Relaxed point defects in Cu2ZnSiS4 (Pc)

Each is one defect in a periodic cell, named by the atoms that it adds and removes. Nearby atoms may have rearranged, and its site needn't be the most stable one. Unless it was free, the lattice is the bulk crystal's, which may come from another functional.

One S vacancy (Cu16S31Si8Zn8, charge +2), loosely relaxed in r2SCAN:
63
Lattice="-6.109 6.3676 7.373 6.109 6.3676 -7.373 -6.1145 6.3676 -7.3747" pbc="T T T"
S 0.763 11.84 -11.132
S -2.145 13.829 -11.028
Cu -3.219 15.194 -9.672
S 0.748 8.415 -9.296
Cu 3.022 8.4 -9.323
Zn 0.112 10.642 -9.272
S -2.244 10.825 -9.311
Cu -3.06 8.703 -9.051
S 3.811 7.275 -7.455
Si -3.28 10.723 -7.51
S -2.308 7.317 -7.364
Cu -0.03 7.349 -7.365
S -5.208 11.538 -7.409
Cu -6.039 13.719 -7.382
S -5.207 17.988 -7.376
S 0.931 11.598 -7.349
S -2.311 10.617 -5.657
Zn 3.031 8.392 -5.576
Cu -6.185 10.606 -5.576
Cu -6.17 17.028 -5.552
S -5.411 8.447 -5.482
S 0.695 8.446 -5.463
Cu -0.04 10.615 -5.529
S -5.441 14.843 -5.457
Zn -3.079 8.366 -5.426
Zn -3.256 15.238 -5.03
Cu 3 5.418 -3.84
S -5.404 11.848 -3.792
S 0.746 11.822 -3.759
S -2.125 13.762 -3.764
Cu -3.067 5.396 -3.696
S 0.746 5.463 -3.731
Si -6.106 7.469 -3.716
Si 0.009 7.461 -3.691
Cu -3.141 11.722 -3.714
Si -6.154 13.843 -3.677
S -2.125 7.475 -3.566
S -8.301 13.916 -3.577
S 0.735 2.071 -1.954
S -5.381 8.501 -1.984
Zn -0.087 4.258 -1.933
S 0.76 8.446 -1.923
Zn -6.093 10.718 -1.896
Zn -0.035 10.663 -1.888
S -2.388 4.232 -1.799
S -2.366 10.624 -1.822
S -8.416 10.741 -1.784
Cu -3.109 8.439 -1.721
Cu -5.45 7.439 -0.054
Si -3.044 11.64 -0.061
Cu -0.022 0.975 -0.023
Si -3.024 5.21 0.005
S -2.228 7.209 0.004
S -5.182 11.638 -0.007
Si -9.191 11.684 -0.036
S -2.311 10.656 1.699
S -8.362 10.771 1.732
S -2.332 4.253 1.784
Zn -3.044 8.442 1.83
Cu -6.104 10.676 1.821
S -5.389 8.511 1.901
Si -6.075 7.462 3.637
Cu -3.081 5.43 3.662

One S vacancy (Cu16S31Si8Zn8, charge -2), loosely relaxed in r2SCAN:
63
Lattice="-6.109 6.3676 7.373 6.109 6.3676 -7.373 -6.1145 6.3676 -7.3747" pbc="T T T"
S -2.265 13.763 -10.918
Zn 0.039 10.818 -9.354
S 0.774 8.527 -9.332
Cu -3.049 8.447 -9.186
Cu 3.075 8.453 -9.183
Cu -3.142 14.863 -9.159
S -2.315 10.635 -9.142
S -2.222 7.255 -7.397
S 3.92 7.289 -7.359
Cu 0.052 7.413 -7.396
Si -3.057 11.643 -7.378
S -2.281 13.639 -7.386
Cu -6.107 13.713 -7.351
S -5.166 18.061 -7.382
Cu -5.936 7.528 -7.323
S -5.179 11.635 -7.319
S 0.973 11.559 -7.332
Zn -3.972 8.627 -6.341
S -2.405 10.549 -5.668
Cu -0.128 10.595 -5.55
Zn -3.054 14.841 -5.552
Cu -6.157 9.232 -5.52
Cu -6.096 17.105 -5.489
Zn 3.051 8.393 -5.443
S 0.732 8.468 -5.431
S -5.392 14.886 -5.45
S -5.39 5.729 -3.782
S -2.153 7.588 -3.76
Cu -3.07 11.735 -3.754
S -5.354 11.844 -3.758
S 0.8 11.836 -3.791
Cu 2.991 5.312 -3.671
Cu -3.116 5.524 -3.683
S 0.716 5.481 -3.725
Si -0.07 7.491 -3.676
Si -6.222 7.844 -3.73
S -8.212 13.843 -3.673
Si -6.053 13.837 -3.688
S -2.105 13.83 -3.679
S 0.779 2.097 -2.033
Cu -3.077 8.436 -1.861
S 0.709 8.467 -1.897
Zn -6.048 10.675 -1.872
Zn 0.022 10.703 -1.891
S -2.328 4.287 -1.822
Zn 0.025 4.327 -1.839
S -5.365 8.47 -1.792
S -8.427 10.634 -1.788
S -2.32 10.656 -1.778
Si -2.977 5.193 0.011
S -2.278 7.228 -0.03
Cu -6.1 7.279 0.022
Si -9.118 11.664 -0.041
S -5.133 11.68 0.029
Si -2.989 11.662 -0.009
S -2.112 4.175 1.73
Zn -3.025 8.436 1.799
S -8.425 10.69 1.754
Cu -6.145 10.664 1.825
S -2.281 10.661 1.758
S -5.374 8.481 1.856
Cu -2.987 5.341 3.601
Si -6.066 7.478 3.611

One S vacancy (Cu16S31Si8Zn8, charge +1, atomic moments summing to 0.7 μB), loosely relaxed in r2SCAN:
63
Lattice="-6.109 6.3676 7.373 6.109 6.3676 -7.373 -6.1145 6.3676 -7.3747" pbc="T T T"
S 0.766 11.844 -11.119
S -2.137 13.832 -11.053
Cu -3.222 15.191 -9.702
S 0.747 8.43 -9.306
Cu 3.02 8.403 -9.319
Zn 0.036 10.656 -9.259
S -2.253 10.866 -9.258
Cu -3.089 8.67 -9.059
S 3.818 7.271 -7.455
Si -3.391 10.491 -7.475
S -2.279 7.275 -7.375
Cu -0.009 7.348 -7.376
S -5.209 11.622 -7.402
S 0.942 11.594 -7.352
Cu -6.044 13.753 -7.393
S -5.198 17.978 -7.375
Zn 3.034 8.403 -5.583
Cu -6.173 10.613 -5.608
S -2.305 10.643 -5.621
Zn -3.047 8.412 -5.463
S 0.7 8.446 -5.469
S -5.398 8.451 -5.492
Cu -0.046 10.616 -5.54
S -5.446 14.854 -5.455
Cu -6.171 17.04 -5.541
Zn -3.265 15.221 -5.022
Cu 3 5.409 -3.797
S 0.749 11.836 -3.768
S -5.402 11.85 -3.795
S -2.133 13.753 -3.757
Cu -3.066 5.39 -3.694
S 0.746 5.469 -3.723
Si -6.098 7.475 -3.73
Si 0.004 7.463 -3.697
Cu -3.138 11.698 -3.716
Si -6.154 13.843 -3.68
S -2.129 7.47 -3.588
S -8.294 13.903 -3.591
S 0.722 2.077 -1.964
S -5.38 8.507 -1.99
Zn -0.068 4.291 -1.873
S 0.758 8.465 -1.941
Zn -6.088 10.725 -1.9
Zn -0.027 10.679 -1.905
S -2.381 4.234 -1.798
S -2.358 10.627 -1.811
S -8.411 10.724 -1.779
Cu -3.108 8.443 -1.739
Cu -5.441 7.434 -0.063
Cu -0.013 0.973 -0.027
Si -3.019 5.216 0.002
S -2.239 7.225 -0.002
S -5.173 11.632 -0.002
Si -3.036 11.635 -0.049
Si -9.176 11.67 -0.026
S -8.361 10.746 1.742
S -2.314 10.665 1.719
S -2.325 4.26 1.782
Zn -3.041 8.444 1.834
Cu -6.101 10.681 1.831
S -5.391 8.511 1.892
Si -6.084 7.472 3.635
Cu -3.078 5.423 3.665

One S vacancy (Cu16S31Si8Zn8, charge -1, atomic moments summing to 0.7 μB), loosely relaxed in r2SCAN:
63
Lattice="-6.109 6.3676 7.373 6.109 6.3676 -7.373 -6.1145 6.3676 -7.3747" pbc="T T T"
S -2.213 13.818 -10.967
S 0.77 8.507 -9.338
Zn 0.037 10.784 -9.347
Cu -3.043 8.466 -9.199
Cu 3.065 8.451 -9.189
S -2.32 10.653 -9.157
Cu -3.125 14.861 -9.175
S -2.256 7.272 -7.39
S 3.914 7.292 -7.361
Cu 0.031 7.419 -7.393
Si -3.061 11.632 -7.382
S -2.291 13.631 -7.399
Cu -6.101 13.665 -7.354
S -5.175 18.066 -7.365
Cu -5.939 7.53 -7.286
S -5.196 11.556 -7.283
S 0.961 11.583 -7.346
Zn -3.846 8.6 -6.201
S -2.401 10.553 -5.661
Zn -3.05 14.835 -5.554
Zn 3.023 8.415 -5.482
Cu -6.08 9.34 -5.533
Cu -0.118 10.61 -5.549
S -5.39 14.86 -5.463
Cu -6.107 17.064 -5.507
S 0.716 8.479 -5.44
S -5.367 5.687 -3.804
S -2.156 7.59 -3.763
Si -6.174 7.758 -3.785
S -5.361 11.825 -3.76
S 0.784 11.828 -3.764
Cu 3.018 5.359 -3.69
Cu -3.088 5.514 -3.698
S 0.735 5.493 -3.723
Si -0.067 7.496 -3.682
Cu -3.078 11.737 -3.739
S -8.22 13.843 -3.676
Si -6.064 13.825 -3.701
S -2.11 13.828 -3.674
S 0.777 2.107 -1.979
Zn 0.008 4.343 -1.855
Cu -3.084 8.435 -1.863
S 0.721 8.446 -1.894
S -5.373 8.486 -1.876
Zn -6.066 10.701 -1.858
Zn 0.01 10.673 -1.868
S -2.34 4.286 -1.823
S -8.436 10.645 -1.777
S -2.331 10.649 -1.776
Si -2.99 5.213 -0.004
S -2.279 7.235 -0.04
Cu -6.096 7.322 -0.005
Si -9.131 11.658 -0.026
S -5.141 11.686 0.034
Si -2.994 11.659 -0.009
S -2.154 4.201 1.73
Zn -3.034 8.434 1.8
S -8.419 10.687 1.757
Cu -6.137 10.664 1.834
S -2.286 10.66 1.757
S -5.383 8.476 1.88
Cu -3.013 5.355 3.626
Si -6.073 7.47 3.646

One Si vacancy (Cu16S32Si7Zn8, charge -4), relaxed in r2SCAN:
63
Lattice="-6.109 6.3676 7.373 6.109 6.3676 -7.373 -6.1145 6.3676 -7.3747" pbc="T T T"
S 0.755 11.852 -11.155
S -2.085 13.865 -11.034
Zn 0.073 10.732 -9.424
S 0.739 8.425 -9.303
Cu -3.152 14.791 -9.336
Cu -3.07 8.466 -9.218
Cu 3.016 8.456 -9.207
S -2.333 10.642 -9.16
S -2.283 7.252 -7.421
S 3.816 7.278 -7.404
Cu -0.015 7.357 -7.378
Si -3.023 11.644 -7.409
S 0.925 11.602 -7.374
S -5.166 11.653 -7.38
S -2.286 13.646 -7.45
S -5.184 17.975 -7.361
Cu -6.102 7.382 -7.349
Zn -3.24 8.456 -5.596
Cu -6.125 10.575 -5.572
S -2.302 10.678 -5.631
Zn -3.049 14.808 -5.608
S -5.419 8.471 -5.537
S 0.677 8.474 -5.472
Cu -0.034 10.658 -5.544
S -5.384 14.792 -5.482
Cu -6.114 16.996 -5.463
Zn 3.049 8.356 -5.396
Cu -3.155 5.331 -3.691
S 0.727 5.469 -3.733
Cu 3.031 5.521 -3.691
S -2.175 7.477 -3.685
Si -0.058 7.477 -3.717
S -5.382 11.803 -3.728
Cu -3.095 11.773 -3.713
S 0.772 11.85 -3.738
Si -6.066 13.809 -3.7
S -8.224 13.865 -3.696
S -2.115 13.869 -3.684
S 0.756 2.063 -1.942
Zn 0.009 4.288 -1.86
S -5.355 8.408 -1.899
S 0.695 8.455 -1.942
Zn 0 10.679 -1.865
S -2.319 4.264 -1.769
Cu -3.157 8.516 -1.824
Zn -6.062 10.47 -1.832
S -8.462 10.624 -1.797
S -2.327 10.667 -1.794
S -2.278 7.249 -0.068
Cu -6.087 7.396 -0.059
Si -9.151 11.623 -0.051
Si -3.051 5.25 0
Cu -0.01 7.346 -0.013
S -5.17 11.66 0.012
Si -3.032 11.654 -0.016
S -2.309 4.286 1.744
S -8.398 10.651 1.719
S -2.304 10.661 1.74
Zn -3.037 8.456 1.758
Cu -6.123 10.639 1.816
S -5.383 8.455 1.895
Cu -3.038 5.39 3.666
Si -6.074 7.492 3.662

One Si vacancy (Cu16S32Si7Zn8, charge -3, atomic moments summing to 0.8 μB), relaxed in r2SCAN:
63
Lattice="-6.109 6.3676 7.373 6.109 6.3676 -7.373 -6.1145 6.3676 -7.3747" pbc="T T T"
S 0.773 11.84 -11.167
S -2.052 13.864 -11.034
Zn 0.063 10.738 -9.405
S 0.737 8.44 -9.308
Cu -3.141 14.781 -9.345
Cu -3.075 8.472 -9.218
Cu 3.016 8.457 -9.206
S -2.331 10.645 -9.16
S -2.283 7.256 -7.425
S 3.813 7.278 -7.403
Cu -0.009 7.354 -7.384
S -5.172 11.649 -7.371
Si -3.023 11.64 -7.402
S 0.923 11.603 -7.374
S -2.291 13.644 -7.446
S -5.188 17.98 -7.373
Cu -6.097 7.388 -7.345
Zn -3.228 8.455 -5.602
Cu -6.121 10.571 -5.571
S -2.305 10.669 -5.629
Zn -3.045 14.81 -5.604
S -5.418 8.466 -5.529
S 0.685 8.472 -5.478
Cu -0.036 10.654 -5.544
S -5.387 14.808 -5.47
Cu -6.12 16.997 -5.474
Zn 3.051 8.351 -5.39
Cu -3.14 5.36 -3.702
S 0.73 5.467 -3.733
Cu 3.031 5.537 -3.674
S -2.158 7.485 -3.695
Si -0.036 7.477 -3.72
S -5.381 11.805 -3.727
Cu -3.093 11.771 -3.713
S 0.769 11.848 -3.739
Si -6.08 13.811 -3.693
S -8.233 13.862 -3.69
S -2.121 13.866 -3.683
S 0.75 2.067 -1.941
Zn 0.005 4.292 -1.862
S -5.346 8.389 -1.894
S 0.701 8.448 -1.938
Zn -0.008 10.667 -1.876
S -2.328 4.269 -1.774
Cu -3.151 8.5 -1.843
Zn -6.075 10.467 -1.847
S -8.465 10.616 -1.795
S -2.338 10.657 -1.794
S -2.281 7.253 -0.065
Si -9.151 11.628 -0.052
Si -3.051 5.251 0.001
Cu -0.004 7.35 -0.004
Cu -6.087 7.397 -0.05
S -5.179 11.645 -0.004
Si -3.037 11.655 -0.02
S -2.312 4.279 1.743
S -8.406 10.659 1.726
S -2.312 10.67 1.745
Zn -3.038 8.453 1.768
Cu -6.126 10.646 1.817
S -5.387 8.461 1.896
Cu -3.042 5.386 3.668
Si -6.08 7.488 3.662

One interstitial S atom (Cu16S33Si8Zn8, charge -2), loosely relaxed in r2SCAN:
65
Lattice="-6.109 6.3676 7.373 6.109 6.3676 -7.373 -6.1145 6.3676 -7.3747" pbc="T T T"
Cu -3.053 11.851 -11.061
S -2.04 13.905 -11.049
Cu 2.953 8.576 -9.28
S 0.684 8.743 -9.254
Cu -3.076 8.536 -9.204
Zn -0.01 10.944 -9.215
Cu -3.064 14.821 -9.238
S -2.362 10.723 -9.13
S -2.274 7.257 -7.462
S 3.728 7.261 -7.541
Cu 0.004 7.392 -7.458
S -5.131 17.778 -7.514
S -5.224 11.624 -7.28
Si -3.084 11.638 -7.334
S -2.38 13.642 -7.336
Cu -6.095 13.751 -7.302
S 0.989 11.463 -7.2
S -5.487 7.889 -5.975
Cu -6.118 10.117 -5.86
Zn -3.267 8.402 -5.629
Zn 3.118 8.406 -5.561
S -2.341 10.617 -5.609
S 0.743 8.402 -5.47
Zn -3.127 14.885 -5.518
S -5.442 15.08 -5.508
Cu -6.171 17.244 -5.539
Cu -0.082 10.556 -5.404
S -5.167 9.675 -3.831
S 0.759 5.428 -3.723
Cu -3.065 5.45 -3.704
S -5.328 5.575 -3.736
Si -0.003 7.427 -3.717
S -2.138 7.537 -3.686
Si -5.941 7.694 -3.705
Cu -9.051 11.808 -3.713
Cu -3.083 11.823 -3.706
S -2.106 13.895 -3.672
S -8.246 13.984 -3.677
Si -6.083 14.16 -3.682
S -5.292 12.326 -3.599
S 0.765 2.087 -1.961
S 0.754 8.382 -1.953
Zn -0.053 10.58 -2.009
S -2.325 4.334 -1.777
Zn 0.001 4.305 -1.814
Cu -3.21 8.365 -1.757
Zn -5.993 10.303 -1.802
S -8.355 10.613 -1.832
S -2.386 10.574 -1.814
S -5.459 8.002 -1.491
Cu -0.148 0.636 -0.463
Si -9.113 11.613 -0.106
S -5.222 11.627 -0.055
Si -3.085 11.627 -0.082
Si -3.002 5.25 0.049
S -2.254 7.252 0.015
Cu -6.257 7.075 0.352
S -8.41 10.707 1.723
S -2.33 10.74 1.721
S -2.209 4.252 1.764
Zn -3.054 8.506 1.801
Cu -6.138 10.669 1.798
S -5.392 8.486 1.91
S -5.28 5.501 3.629
Si -6.077 7.504 3.661

One interstitial S atom (Cu16S33Si8Zn8, charge -1, atomic moments summing to 0.8 μB), loosely relaxed in r2SCAN:
65
Lattice="-6.109 6.3676 7.373 6.109 6.3676 -7.373 -6.1145 6.3676 -7.3747" pbc="T T T"
Cu -2.995 11.87 -11.064
S -2.033 13.96 -11.061
Cu 2.955 8.538 -9.298
S 0.686 8.577 -9.326
Zn 0.004 10.813 -9.299
Cu -3.09 8.522 -9.206
S -2.343 10.701 -9.163
Cu -3.055 14.843 -9.235
S 3.712 7.285 -7.515
S -2.291 7.281 -7.437
Cu -0.008 7.374 -7.412
Si -3.074 11.641 -7.38
S -2.396 13.647 -7.359
S -5.156 17.895 -7.439
S 0.978 11.448 -7.301
S -5.215 11.614 -7.333
S -5.609 8.183 -5.927
S -2.317 10.648 -5.653
Zn -3.263 8.434 -5.618
Zn 3.112 8.463 -5.576
S 0.761 8.436 -5.479
Cu -0.065 10.596 -5.469
Zn -3.124 14.87 -5.527
S -5.454 14.963 -5.512
Cu -6.151 17.156 -5.518
Cu -5.962 10.442 -5.449
S -5.3 5.586 -3.759
Cu -3.035 5.45 -3.716
S 0.823 5.435 -3.743
Si 0.057 7.428 -3.726
S -2.054 7.501 -3.701
Si -5.94 7.671 -3.703
Cu -9.14 11.799 -3.712
Cu -3.14 11.785 -3.715
S 0.78 11.848 -3.743
S -5.446 12.055 -3.719
S -8.303 13.949 -3.702
S -2.144 13.855 -3.682
Si -6.158 14.009 -3.732
S -4.584 9.357 -3.626
S 0.749 2.084 -1.972
S 0.781 8.403 -1.952
Zn 0.006 4.302 -1.872
Zn -0.001 10.6 -1.938
S -2.323 4.302 -1.797
Cu -3.358 8.44 -1.827
Zn -6.015 10.396 -1.832
S -8.399 10.649 -1.828
S -2.323 10.633 -1.772
S -5.629 8.072 -1.435
Cu -0.153 0.758 -0.36
S -2.308 7.289 -0.064
Si -9.124 11.639 -0.077
Si -3.007 5.258 0.002
Cu -0.017 7.359 -0.008
S -5.21 11.626 -0.033
Si -3.07 11.648 -0.049
Cu -6.286 7.027 0.393
S -8.413 10.687 1.722
S -2.314 10.733 1.737
S -2.23 4.318 1.759
Zn -3.077 8.515 1.769
Cu -6.141 10.661 1.812
S -5.415 8.47 1.921
Si -6.106 7.482 3.666

One interstitial Zn atom (Cu16S32Si8Zn9, charge +1, atomic moments summing to 0.7 μB), relaxed in r2SCAN:
65
Lattice="-6.109 6.3676 7.373 6.109 6.3676 -7.373 -6.1145 6.3676 -7.3747" pbc="T T T"
Cu -3.001 11.743 -11.066
S 0.774 11.85 -11.127
S -2.127 13.847 -11.058
Cu -3.116 8.516 -9.297
S 0.759 8.458 -9.334
Zn 0.023 10.674 -9.266
Cu 3.029 8.489 -9.222
S -2.307 10.63 -9.156
Cu -3.115 14.814 -9.247
S -2.289 13.629 -7.453
S -2.371 7.25 -7.447
S 3.82 7.28 -7.428
Cu 0.049 7.413 -7.419
S -5.168 11.616 -7.353
Si -3.031 11.627 -7.407
S 0.946 11.624 -7.383
S -5.244 17.962 -7.388
Zn -1.165 6.286 -5.565
Zn 3.115 8.478 -5.572
S -2.285 10.689 -5.625
Cu -0.013 10.682 -5.552
Zn -3.111 14.637 -5.563
S -5.426 8.473 -5.48
Zn -3.125 8.534 -5.52
S 0.791 8.548 -5.475
Cu -6.134 10.657 -5.532
S -5.413 14.822 -5.484
Cu -6.147 16.999 -5.526
Si 0.025 7.453 -3.759
S 0.848 5.431 -3.666
Cu -3.047 5.458 -3.714
Si -6.101 7.478 -3.703
S -5.344 11.836 -3.733
Cu -3.065 11.772 -3.702
S 0.764 11.825 -3.733
S -8.24 13.836 -3.673
Si -6.1 13.832 -3.713
S -2.118 13.854 -3.654
S -2.178 7.597 -3.571
S 0.738 8.417 -1.96
S 0.747 2.058 -1.924
S -5.406 8.45 -1.921
Zn -0.031 10.614 -1.917
Zn -6.126 10.663 -1.892
S -2.328 4.289 -1.809
Zn 0.005 4.269 -1.843
S -8.471 10.617 -1.843
S -2.358 10.65 -1.791
Cu -3.165 8.517 -1.741
S -2.272 7.276 -0.05
Si -9.241 11.569 -0.113
Cu -0.014 0.972 -0.007
Si -3.024 5.278 -0.035
Cu -6.126 7.322 -0.015
Cu 0.005 7.335 -0.028
S -5.171 11.613 0.004
Si -3.016 11.643 -0.018
S -2.279 4.322 1.731
S -8.483 10.575 1.682
S -2.3 10.653 1.744
Zn -3.036 8.431 1.803
S -5.376 8.403 1.894
Cu -6.039 10.548 1.887
Cu -3.073 5.388 3.641
Si -6.087 7.451 3.68

One interstitial Si atom (Cu16S32Si9Zn8, charge +4), loosely relaxed in r2SCAN:
65
Lattice="-6.109 6.3676 7.373 6.109 6.3676 -7.373 -6.1145 6.3676 -7.3747" pbc="T T T"
S 0.777 11.833 -11.116
S -2.142 13.823 -11.04
S 0.735 8.411 -9.319
Zn 0.004 10.614 -9.321
Cu -3.124 14.919 -9.343
Cu -3.068 8.462 -9.211
S -2.341 10.621 -9.229
Cu 2.981 8.458 -9.126
Si -3.154 11.564 -7.542
S -2.261 7.268 -7.44
S 3.846 7.25 -7.443
Cu 0.027 7.366 -7.354
S -5.242 11.606 -7.366
S 0.965 11.556 -7.419
S -2.349 13.631 -7.37
S -5.17 17.991 -7.352
Cu -6.118 7.328 -7.283
S -2.349 10.734 -5.666
Zn 3.076 8.426 -5.581
Si -1.253 12.648 -5.585
Zn -3.191 7.916 -5.495
S 0.72 8.495 -5.462
Cu -6.145 10.625 -5.526
Cu 0.069 10.689 -5.475
S -5.482 14.833 -5.478
Zn -3.246 15.079 -5.514
Cu -6.159 17.037 -5.532
S -5.393 8.469 -5.409
S 0.773 5.471 -3.76
S -2.036 13.784 -3.804
Cu 3.035 5.387 -3.727
Cu -3.057 5.467 -3.7
Si -6.115 7.447 -3.658
Si 0.033 7.471 -3.691
S -5.375 11.815 -3.741
S -8.267 13.832 -3.666
Si -6.126 13.812 -3.699
S -2.1 7.538 -3.579
S 0.802 11.851 -3.648
Cu -3.161 11.79 -3.487
Zn -0.028 4.333 -1.922
S -5.391 8.414 -1.858
S 0.767 8.406 -1.901
Zn -6.099 10.651 -1.86
S 0.773 2.116 -1.809
S -2.348 4.237 -1.844
Cu -3.144 8.459 -1.783
S -8.43 10.639 -1.806
S -2.332 10.602 -1.758
Zn -0.015 10.586 -1.782
S -2.281 7.235 -0.066
Si -9.14 11.638 -0.063
Si -2.981 5.229 -0.04
Cu -0.018 7.342 -0.006
S -5.18 11.636 0.011
Si -3.04 11.618 -0.004
Cu -6.086 7.309 0.07
S -2.291 4.266 1.739
S -8.378 10.74 1.747
Zn -2.96 8.439 1.781
Cu -6.109 10.652 1.826
S -2.303 10.662 1.76
S -5.347 8.509 1.956
Cu -3.031 5.353 3.643
Si -5.919 7.551 3.796

One interstitial Si atom (Cu16S32Si9Zn8, charge +3, atomic moments summing to 0.8 μB), loosely relaxed in r2SCAN:
65
Lattice="-6.109 6.3676 7.373 6.109 6.3676 -7.373 -6.1145 6.3676 -7.3747" pbc="T T T"
S 0.773 11.834 -11.11
S -2.136 13.825 -11.023
S 0.731 8.422 -9.301
Zn -0.004 10.625 -9.31
Cu -3.119 14.899 -9.304
Cu -3.076 8.454 -9.217
Cu 2.988 8.469 -9.15
S -2.351 10.619 -9.225
Si -3.162 11.556 -7.525
S -2.276 7.269 -7.431
Cu 0.004 7.339 -7.368
S 3.837 7.258 -7.428
S -5.253 11.606 -7.358
S 0.947 11.572 -7.396
S -2.365 13.605 -7.376
Cu -6.12 7.326 -7.32
S -5.174 17.984 -7.347
S -2.367 10.624 -5.69
Zn 3.075 8.408 -5.561
Si -1.18 12.6 -5.553
Zn -3.144 8.122 -5.513
S 0.728 8.432 -5.461
Cu -6.154 10.624 -5.506
Cu 0.098 10.599 -5.478
S -5.458 14.839 -5.469
Zn -3.193 15.001 -5.503
Cu -6.154 17.031 -5.527
S -5.407 8.462 -5.432
Cu -3.061 5.435 -3.693
Cu 3.035 5.385 -3.738
S 0.768 5.459 -3.732
Si -6.106 7.453 -3.669
Si 0.026 7.454 -3.677
Cu -9.143 11.725 -3.707
S -5.336 11.832 -3.742
Cu -3.045 11.805 -3.716
S -8.253 13.833 -3.669
Si -6.113 13.822 -3.695
S -2.107 13.901 -3.655
S -2.111 7.509 -3.599
S 0.798 11.84 -3.64
Zn -0.035 4.306 -1.9
S -5.374 8.434 -1.892
S 0.758 8.414 -1.9
Zn -6.096 10.662 -1.876
S 0.769 2.1 -1.841
S -2.356 4.259 -1.806
Cu -3.112 8.482 -1.803
S -8.431 10.637 -1.786
S -2.344 10.644 -1.807
Zn -0.024 10.599 -1.791
S -2.292 7.256 -0.052
Si -2.995 5.25 -0.014
Cu -6.075 7.346 0.029
Cu -0.022 7.347 0.007
Si -9.146 11.637 -0.037
S -5.18 11.623 0.007
Si -3.041 11.627 -0.027
S -2.299 10.667 1.737
S -2.305 4.263 1.754
Zn -2.986 8.453 1.798
S -8.39 10.717 1.757
Cu -6.119 10.669 1.834
S -5.355 8.521 1.955
Si -5.996 7.536 3.764

S in place of one Cu atom (Cu15S33Si8Zn8, charge +1), loosely relaxed in r2SCAN:
64
Lattice="-6.109 6.3676 7.373 6.109 6.3676 -7.373 -6.1145 6.3676 -7.3747" pbc="T T T"
Cu -2.998 11.827 -11.067
S 0.759 11.822 -11.119
S -2.091 13.908 -10.985
S 0.77 8.449 -9.329
Zn 0.012 10.662 -9.257
Cu -3.072 8.486 -9.245
Cu 3.043 8.466 -9.216
S -2.32 10.641 -9.159
S -4.099 14.534 -8.611
S -2.291 7.254 -7.468
Cu -5.958 13.72 -7.492
S 3.82 7.281 -7.422
Cu -0.016 7.353 -7.443
S 0.982 11.597 -7.359
S -5.138 11.584 -7.336
Si -2.954 11.59 -7.348
S -2.094 13.515 -7.261
S -5.172 17.974 -7.336
Zn -3.119 8.396 -5.644
S -2.291 10.57 -5.59
Zn -3.034 14.797 -5.57
S 0.739 8.448 -5.547
Zn 3.115 8.406 -5.52
S -5.42 8.452 -5.519
Cu -6.117 10.632 -5.526
Cu -0.01 10.615 -5.535
S -5.379 14.826 -5.46
Cu -6.147 16.983 -5.525
Si -0.098 7.415 -3.896
S -2.219 7.412 -3.761
S 0.793 11.893 -3.786
Cu -3.085 5.31 -3.735
S 0.809 5.51 -3.711
Si -6.101 7.464 -3.733
Cu -9.127 11.769 -3.685
S -5.336 11.833 -3.735
Cu -3.049 11.773 -3.745
Si -6.089 13.829 -3.7
S -8.23 13.862 -3.685
S -2.102 13.861 -3.663
S 0.219 8.63 -2.099
S 0.77 2.086 -1.953
S -5.305 8.445 -1.977
Zn 0.018 4.292 -1.879
Cu -3.031 8.464 -1.895
Zn -6.126 10.639 -1.887
Zn -0.13 11.05 -1.879
S -2.31 4.265 -1.806
S -8.45 10.624 -1.835
S -2.407 10.683 -1.788
Cu -0.006 0.951 -0.062
S -2.206 7.252 -0.058
Si -9.128 11.608 -0.081
Si -2.987 5.238 -0.025
Cu -5.939 7.352 -0.033
S -5.211 11.634 0.012
Si -3.076 11.663 -0.007
S -8.406 10.645 1.708
S -2.309 10.687 1.75
S -2.284 4.288 1.752
Zn -3.01 8.463 1.795
S -5.349 8.531 1.881
Cu -6.135 10.694 1.866
Si -6.068 7.526 3.625

S in place of one Zn atom (Cu16S33Si8Zn7, charge +1, atomic moments summing to 0.8 μB), loosely relaxed in r2SCAN:
64
Lattice="-6.109 6.3676 7.373 6.109 6.3676 -7.373 -6.1145 6.3676 -7.3747" pbc="T T T"
Cu -3.054 11.703 -11.059
S 0.73 11.882 -11.147
S -2.203 13.819 -11.056
S 0.746 8.494 -9.311
Zn -0.022 10.713 -9.278
Cu -3.127 14.854 -9.264
Cu 3.011 8.473 -9.208
Cu -3.045 8.444 -9.131
S -2.344 10.643 -9.113
S -2.3 13.723 -7.478
S -2.166 7.135 -7.443
S 3.801 7.238 -7.447
Cu 0.089 7.332 -7.41
S -5.171 11.64 -7.358
Si -3.017 11.708 -7.362
S 0.918 11.653 -7.385
S -5.19 17.988 -7.37
Zn 3.077 8.446 -5.593
S -2.275 10.898 -5.581
Zn -3.069 14.768 -5.567
S -2.798 7.978 -5.548
S 0.714 8.504 -5.493
S -5.634 8.56 -5.52
Cu -6.195 10.72 -5.516
Cu -0.057 10.707 -5.546
S -5.406 14.843 -5.475
Cu -6.146 17.013 -5.542
Si -6.171 7.518 -3.77
Cu -3.118 5.272 -3.666
S 0.789 5.441 -3.748
S -2.074 7.312 -3.691
Si 0.137 7.461 -3.722
Cu -3.083 11.844 -3.697
S 0.767 11.847 -3.732
S -5.363 11.879 -3.718
Si -6.102 13.876 -3.695
S -2.108 13.908 -3.65
S -8.248 13.886 -3.646
S -5.377 8.445 -1.989
S 0.775 2.069 -1.917
Zn 0.03 4.29 -1.856
Cu -3.091 8.428 -1.939
S 0.718 8.451 -1.928
Zn -6.104 10.65 -1.889
Zn -0.023 10.68 -1.898
S -2.317 4.258 -1.76
S -8.451 10.637 -1.826
S -2.352 10.627 -1.823
S -2.295 7.289 -0.095
Cu -0.019 0.983 0.018
Si -3.055 5.287 -0.034
Cu -0.014 7.333 0.01
Cu -6.129 7.382 -0.047
Si -9.173 11.508 -0.031
S -5.18 11.582 0.013
Si -3.038 11.601 -0.032
S -2.302 10.645 1.738
S -2.35 4.333 1.756
Zn -3.06 8.441 1.795
S -8.421 10.623 1.755
Cu -6.148 10.619 1.838
S -5.39 8.457 1.892
Cu -3.078 5.432 3.662
Si -6.076 7.487 3.674
